Relaxed surfaces of Ti3W2MoB4 (Amm2)

Miller indices refer to the conventional cell with roughly a = 3.2 Å, b = 8.4 Å, c = 8.4 Å. A slab's termination, or an adsorbate's site, needn't be the most stable one. Unless it was free, the lattice is the bulk crystal's, which may come from another functional.

A (122) slab (16 B, 4 Mo, 12 Ti and 8 W atoms), relaxed in r2SCAN with the first 20 atoms held:
40
Lattice="5.9976 0 0 -0.0596 8.7255 0 0 0 22.2253" pbc="T T F"
B 4.225 2.644 6.19
B 2.586 7.045 6.227
Ti 3.061 4.701 6.352
Mo 3.766 0.309 6.454
W 1.953 2.22 6.584
W 4.86 6.629 6.579
B 5.58 1.782 6.903
Ti 5.921 4.106 6.948
B 1.242 6.157 6.95
Ti 0.843 8.473 6.932
B 2.567 0.631 8.306
B 4.237 5.001 8.298
Mo 3.838 2.664 8.463
Ti 2.957 7.025 8.464
W 4.928 0.186 8.777
W 1.895 4.551 8.774
Ti 0.845 2.079 9.081
Ti -0.038 6.439 9.084
B 5.56 4.101 9.249
B 1.225 8.467 9.246
B 2.575 2.937 10.484
B 4.25 7.313 10.482
Ti 3.028 0.615 10.664
Mo 3.84 4.981 10.654
W 4.93 2.51 10.983
W 1.899 6.869 10.973
Ti 0.035 0.042 11.225
Ti 0.858 4.402 11.219
B 1.298 2.042 11.435
B 5.568 6.4 11.418
Mo 3.908 7.301 12.716
B 4.298 0.89 12.773
Ti 2.967 2.948 12.792
B 2.572 5.282 12.792
W 1.921 0.425 13.143
W 4.955 4.825 13.144
Ti 0.092 2.353 13.382
Ti 0.764 6.728 13.372
B 5.651 0.009 13.475
B 1.203 4.402 13.472

A (122) slab (16 B, 4 Mo, 12 Ti and 8 W atoms), relaxed in r2SCAN with the first 20 atoms held:
40
Lattice="5.9976 0 0 -0.0596 8.7255 0 0 0 22.2253" pbc="T T F"
B 1.2 4.39 6.234
B 5.575 8.721 6.231
Ti 0.081 2.337 6.349
Ti 0.759 6.716 6.35
W 1.913 0.413 6.581
W 4.947 4.811 6.577
Ti 2.966 2.929 6.94
B 2.565 5.27 6.931
B 4.287 0.877 6.953
Mo 3.894 7.283 7.012
B 1.285 2.043 8.301
B 5.56 6.403 8.298
Ti 0.022 0.015 8.463
Ti 0.845 4.381 8.467
W 4.928 2.487 8.77
W 1.895 6.853 8.773
Ti 3.017 0.602 9.083
Mo 3.838 4.966 9.084
B 2.567 2.933 9.241
B 4.237 7.303 9.249
B 5.553 4.091 10.49
B 1.215 8.459 10.488
Ti 0.828 2.076 10.666
Ti -0.035 6.426 10.668
W 4.916 0.165 10.981
W 1.894 4.522 10.984
Mo 3.837 2.657 11.21
Ti 2.939 6.991 11.208
B 2.55 0.635 11.407
B 4.245 5.001 11.432
B 5.573 1.772 12.83
Ti 5.913 4.09 12.79
B 1.234 6.144 12.777
Ti 0.84 8.458 12.797
W 1.95 2.212 13.139
W 4.849 6.619 13.145
Mo 3.748 0.298 13.264
Ti 3.06 4.692 13.373
B 4.211 2.635 13.514
B 2.582 7.036 13.473

A (122) slab with H added as an adsorbate (32 B, 1 H, 8 Mo, 24 Ti and 16 W atoms), relaxed in r2SCAN with the first 40 atoms held:
81
Lattice="5.938 8.7255 0 -6.0571 8.7255 0 0 0 22.2253" pbc="T T F"
B -1.772 2.644 6.19
B -3.411 7.045 6.227
B 2.586 7.045 6.227
B -1.832 11.369 6.19
Ti -2.936 4.701 6.352
Ti 3.061 4.701 6.352
Mo -2.291 9.034 6.454
Mo 3.706 9.034 6.454
W -1.137 6.629 6.579
W -4.104 10.946 6.584
W 1.894 10.946 6.584
W -1.197 15.354 6.579
B -0.418 1.782 6.903
Ti -0.077 4.106 6.948
B 1.242 6.157 6.95
Ti -5.155 8.473 6.932
Ti 0.843 8.473 6.932
B -0.478 10.507 6.903
Ti -0.136 12.831 6.948
B 1.182 14.882 6.95
B -1.76 5.001 8.298
B -3.49 9.357 8.306
B 2.507 9.357 8.306
B -1.82 13.727 8.298
Ti -3.04 7.025 8.464
Ti 2.957 7.025 8.464
Mo -2.22 11.389 8.463
Mo 3.778 11.389 8.463
W 1.895 4.551 8.774
W -1.129 8.911 8.777
W 4.868 8.911 8.777
W 1.836 13.276 8.774
Ti 0.845 2.079 9.081
Ti -0.038 6.439 9.084
Ti 0.786 10.805 9.081
Ti -0.097 15.164 9.084
B -0.438 4.101 9.249
B -4.772 8.467 9.246
B 1.225 8.467 9.246
B -0.497 12.827 9.249
B -1.746 7.311 10.479
B 4.253 7.316 10.479
B -3.48 11.663 10.492
B 2.512 11.662 10.487
Mo -2.158 4.977 10.655
Ti -3.031 9.342 10.664
Ti 2.969 9.338 10.668
Mo -2.214 13.709 10.655
W -1.071 2.51 10.983
W -4.098 6.87 10.971
W 1.901 6.868 10.972
W -1.13 11.236 10.983
Ti 0.862 4.396 11.221
Ti -6.022 8.774 11.223
Ti -0.022 8.767 11.227
Ti 0.795 13.13 11.214
B 1.296 2.044 11.437
B -0.429 6.397 11.416
B 1.236 10.769 11.439
B -0.487 15.141 11.414
Mo -2.088 7.301 12.713
Mo 3.911 7.3 12.709
B -1.759 9.594 12.733
B -3.427 5.277 12.784
B 2.566 5.286 12.785
B 4.241 9.611 12.769
Ti -3.083 11.663 12.827
Ti 2.892 11.664 12.803
W -1.043 4.821 13.14
W -4.141 9.151 13.147
W -1.119 13.523 13.147
W 1.865 9.148 13.151
Ti 0.089 2.352 13.38
Ti 0.758 6.728 13.374
Ti 0.012 11.068 13.376
Ti 0.703 15.456 13.366
B 1.191 4.409 13.472
B -0.417 8.725 13.473
B 5.589 8.738 13.477
B 1.13 13.135 13.459
H -1.574 12.098 14.244

A (122) slab with H added as an adsorbate (32 B, 1 H, 8 Mo, 24 Ti and 16 W atoms), relaxed in r2SCAN with the first 40 atoms held:
81
Lattice="5.938 8.7255 0 -6.0571 8.7255 0 0 0 22.2253" pbc="T T F"
B 1.2 4.39 6.234
B -0.423 8.721 6.231
B 5.575 8.721 6.231
B 1.14 13.116 6.234
Ti 0.081 2.337 6.349
Ti 0.759 6.716 6.35
Ti 0.022 11.063 6.349
Ti 0.7 15.441 6.35
W -1.051 4.811 6.577
W -4.144 9.139 6.581
W 1.854 9.139 6.581
W -1.11 13.537 6.577
B -3.432 5.27 6.931
B 2.565 5.27 6.931
Ti -3.091 11.655 6.94
Ti 2.907 11.655 6.94
Mo -2.104 7.283 7.012
Mo 3.894 7.283 7.012
B -1.77 9.603 6.953
B 4.227 9.603 6.953
B 1.285 2.043 8.301
B -0.438 6.403 8.298
B 1.225 10.768 8.301
B -0.497 15.128 8.298
Ti 0.845 4.381 8.467
Ti -6.035 8.741 8.463
Ti -0.038 8.741 8.463
Ti 0.786 13.107 8.467
W -1.07 2.487 8.77
W -4.102 6.853 8.773
W 1.895 6.853 8.773
W -1.129 11.213 8.77
Mo -2.16 4.966 9.084
Ti -3.04 9.327 9.083
Ti 2.957 9.327 9.083
Mo -2.22 13.691 9.084
B -1.76 7.303 9.249
B 4.237 7.303 9.249
B -3.49 11.658 9.241
B 2.507 11.658 9.241
B -0.446 4.092 10.493
B -4.782 8.46 10.483
B 1.217 8.456 10.485
B -0.501 12.817 10.5
Ti 0.828 2.077 10.664
Ti -0.037 6.427 10.669
Ti 0.769 10.799 10.666
Ti -0.096 15.149 10.669
W 1.892 4.522 10.985
W -1.14 8.892 10.983
W 4.859 8.89 10.979
W 1.833 13.247 10.987
Ti -3.059 6.988 11.209
Ti 2.938 6.988 11.208
Mo -2.216 11.388 11.209
Mo 3.778 11.378 11.204
B -1.755 5.001 11.437
B 2.493 9.345 11.403
B -3.508 9.361 11.408
B -1.816 13.729 11.434
B 1.177 14.889 12.741
B -0.426 1.77 12.825
Ti -0.095 4.096 12.799
B 1.233 6.149 12.777
Ti -5.157 8.454 12.791
Ti 0.843 8.46 12.792
B -0.497 10.493 12.811
Ti -0.141 12.818 12.825
W -1.145 6.625 13.147
W -4.114 10.941 13.135
W 1.887 10.966 13.143
W -1.208 15.342 13.151
Mo -2.315 9.028 13.268
Mo 3.686 9.028 13.255
Ti -2.95 4.698 13.375
Ti 3.055 4.692 13.372
B -1.793 2.63 13.502
B -3.419 7.048 13.468
B 2.582 7.036 13.475
B -1.858 11.358 13.509
H 1.349 12.388 14.202

A (122) slab with H added as an adsorbate (32 B, 1 H, 8 Mo, 24 Ti and 16 W atoms), relaxed in r2SCAN with the first 40 atoms held:
81
Lattice="5.938 8.7255 0 -6.0571 8.7255 0 0 0 22.2253" pbc="T T F"
B -1.772 2.644 6.19
B -3.411 7.045 6.227
B 2.586 7.045 6.227
B -1.832 11.369 6.19
Ti -2.936 4.701 6.352
Ti 3.061 4.701 6.352
Mo -2.291 9.034 6.454
Mo 3.706 9.034 6.454
W -1.137 6.629 6.579
W -4.104 10.946 6.584
W 1.894 10.946 6.584
W -1.197 15.354 6.579
B -0.418 1.782 6.903
Ti -0.077 4.106 6.948
B 1.242 6.157 6.95
Ti -5.155 8.473 6.932
Ti 0.843 8.473 6.932
B -0.478 10.507 6.903
Ti -0.136 12.831 6.948
B 1.182 14.882 6.95
B -1.76 5.001 8.298
B -3.49 9.357 8.306
B 2.507 9.357 8.306
B -1.82 13.727 8.298
Ti -3.04 7.025 8.464
Ti 2.957 7.025 8.464
Mo -2.22 11.389 8.463
Mo 3.778 11.389 8.463
W 1.895 4.551 8.774
W -1.129 8.911 8.777
W 4.868 8.911 8.777
W 1.836 13.276 8.774
Ti 0.845 2.079 9.081
Ti -0.038 6.439 9.084
Ti 0.786 10.805 9.081
Ti -0.097 15.164 9.084
B -0.438 4.101 9.249
B -4.772 8.467 9.246
B 1.225 8.467 9.246
B -0.497 12.827 9.249
B -1.749 7.313 10.478
B 4.252 7.316 10.482
B -3.482 11.667 10.493
B 2.517 11.662 10.482
Mo -2.159 4.98 10.651
Ti -3.028 9.345 10.664
Ti 2.972 9.341 10.665
Mo -2.218 13.709 10.656
W -1.066 2.515 10.987
W -4.099 6.86 10.968
W 1.899 6.873 10.97
W -1.13 11.238 10.988
Ti 0.855 4.406 11.217
Ti -6.016 8.763 11.228
Ti -0.025 8.77 11.222
Ti 0.795 13.123 11.219
B 1.293 2.05 11.441
B -0.433 6.404 11.417
B 1.241 10.768 11.436
B -0.49 15.124 11.417
Mo -2.102 7.304 12.708
Mo 3.905 7.308 12.716
B -3.433 5.28 12.782
B 2.568 5.296 12.794
B -1.753 9.619 12.755
B 4.251 9.63 12.783
Ti -3.112 11.696 12.822
Ti 2.908 11.674 12.795
W -1.052 4.837 13.149
W -4.135 9.155 13.13
W 1.864 9.151 13.141
W -1.107 13.543 13.138
Ti 0.096 2.376 13.399
Ti 0.76 6.743 13.367
Ti 0.032 11.07 13.385
Ti 0.697 15.441 13.375
B 1.174 4.453 13.456
B -0.42 8.737 13.471
B 5.601 8.73 13.474
B 1.144 13.116 13.47
H -4.17 10.674 14.2

A (122) slab with OH added as an adsorbate (32 B, 1 H, 8 Mo, 1 O, 24 Ti and 16 W atoms), relaxed in r2SCAN with the first 40 atoms held:
82
Lattice="5.938 8.7255 0 -6.0571 8.7255 0 0 0 22.2253" pbc="T T F"
B -1.772 2.644 6.19
B -3.411 7.045 6.227
B 2.586 7.045 6.227
B -1.832 11.369 6.19
Ti -2.936 4.701 6.352
Ti 3.061 4.701 6.352
Mo -2.291 9.034 6.454
Mo 3.706 9.034 6.454
W -1.137 6.629 6.579
W -4.104 10.946 6.584
W 1.894 10.946 6.584
W -1.197 15.354 6.579
B -0.418 1.782 6.903
Ti -0.077 4.106 6.948
B 1.242 6.157 6.95
Ti -5.155 8.473 6.932
Ti 0.843 8.473 6.932
B -0.478 10.507 6.903
Ti -0.136 12.831 6.948
B 1.182 14.882 6.95
B -1.76 5.001 8.298
B -3.49 9.357 8.306
B 2.507 9.357 8.306
B -1.82 13.727 8.298
Ti -3.04 7.025 8.464
Ti 2.957 7.025 8.464
Mo -2.22 11.389 8.463
Mo 3.778 11.389 8.463
W 1.895 4.551 8.774
W -1.129 8.911 8.777
W 4.868 8.911 8.777
W 1.836 13.276 8.774
Ti 0.845 2.079 9.081
Ti -0.038 6.439 9.084
Ti 0.786 10.805 9.081
Ti -0.097 15.164 9.084
B -0.438 4.101 9.249
B -4.772 8.467 9.246
B 1.225 8.467 9.246
B -0.497 12.827 9.249
B -1.745 7.31 10.478
B 4.251 7.318 10.477
B -3.477 11.663 10.499
B 2.511 11.663 10.489
Mo -2.159 4.978 10.653
Ti -3.031 9.344 10.66
Ti 2.967 9.341 10.669
Mo -2.215 13.711 10.662
W -1.072 2.509 10.983
W -4.097 6.873 10.966
W 1.901 6.869 10.973
W -1.129 11.237 10.996
Ti 0.86 4.397 11.221
Ti -6.021 8.775 11.222
Ti -0.016 8.771 11.225
Ti 0.794 13.133 11.214
B 1.298 2.046 11.441
B -0.431 6.397 11.416
B 1.234 10.772 11.445
B -0.487 15.138 11.414
Mo -2.085 7.31 12.714
Mo 3.916 7.301 12.709
B -1.75 9.567 12.677
B -3.432 5.28 12.771
B 2.551 5.291 12.766
B 4.241 9.611 12.771
Ti 2.889 11.668 12.805
Ti -3.086 11.662 12.858
W -1.046 4.823 13.139
W -4.143 9.15 13.142
W 1.863 9.153 13.155
W -1.111 13.559 13.152
Ti 0.089 2.353 13.373
Ti 0.757 6.731 13.373
Ti 0.001 11.076 13.407
B 1.132 13.139 13.445
Ti 0.701 15.455 13.36
B 1.185 4.414 13.475
B -0.413 8.727 13.469
B 5.59 8.741 13.478
O -1.671 11.96 14.45
H -1.868 12.11 15.38

A (122) slab with OH added as an adsorbate (32 B, 1 H, 8 Mo, 1 O, 24 Ti and 16 W atoms), relaxed in r2SCAN with the first 40 atoms held:
82
Lattice="5.938 8.7255 0 -6.0571 8.7255 0 0 0 22.2253" pbc="T T F"
B 1.2 4.39 6.234
B -0.423 8.721 6.231
B 5.575 8.721 6.231
B 1.14 13.116 6.234
Ti 0.081 2.337 6.349
Ti 0.759 6.716 6.35
Ti 0.022 11.063 6.349
Ti 0.7 15.441 6.35
W -1.051 4.811 6.577
W -4.144 9.139 6.581
W 1.854 9.139 6.581
W -1.11 13.537 6.577
B -3.432 5.27 6.931
B 2.565 5.27 6.931
Ti -3.091 11.655 6.94
Ti 2.907 11.655 6.94
Mo -2.104 7.283 7.012
Mo 3.894 7.283 7.012
B -1.77 9.603 6.953
B 4.227 9.603 6.953
B 1.285 2.043 8.301
B -0.438 6.403 8.298
B 1.225 10.768 8.301
B -0.497 15.128 8.298
Ti 0.845 4.381 8.467
Ti -6.035 8.741 8.463
Ti -0.038 8.741 8.463
Ti 0.786 13.107 8.467
W -1.07 2.487 8.77
W -4.102 6.853 8.773
W 1.895 6.853 8.773
W -1.129 11.213 8.77
Mo -2.16 4.966 9.084
Ti -3.04 9.327 9.083
Ti 2.957 9.327 9.083
Mo -2.22 13.691 9.084
B -1.76 7.303 9.249
B 4.237 7.303 9.249
B -3.49 11.658 9.241
B 2.507 11.658 9.241
B -0.441 4.091 10.507
B -4.781 8.453 10.482
B 1.216 8.463 10.479
B -0.506 12.818 10.494
Ti 0.828 2.074 10.676
Ti -0.037 6.424 10.665
Ti 0.769 10.802 10.661
Ti -0.097 15.153 10.672
W 1.892 4.523 10.996
W -1.137 8.89 10.973
W 4.858 8.892 10.982
W 1.832 13.248 10.985
Ti -3.06 6.99 11.208
Ti 2.94 6.989 11.207
Mo -2.22 11.377 11.205
Mo 3.781 11.391 11.21
B -1.755 5.004 11.437
B -3.508 9.35 11.401
B 2.49 9.363 11.405
B -1.817 13.725 11.443
B 1.239 6.193 12.702
B -0.453 1.764 12.786
Ti -5.153 8.464 12.789
Ti 0.845 8.455 12.791
B -0.482 10.494 12.813
Ti -0.156 12.822 12.802
B 1.174 14.875 12.779
Ti -0.082 4.105 12.855
W -1.148 6.62 13.142
W 1.885 10.946 13.133
W -4.085 10.931 13.151
W -1.208 15.35 13.152
Mo -2.309 9.031 13.251
Mo 3.679 9.029 13.266
Ti -2.945 4.691 13.371
Ti 3.026 4.693 13.395
B -1.798 2.63 13.512
B -3.413 7.032 13.476
B 2.577 7.047 13.464
B -1.839 11.349 13.496
O 1.347 3.764 14.435
H 1.105 3.591 15.351
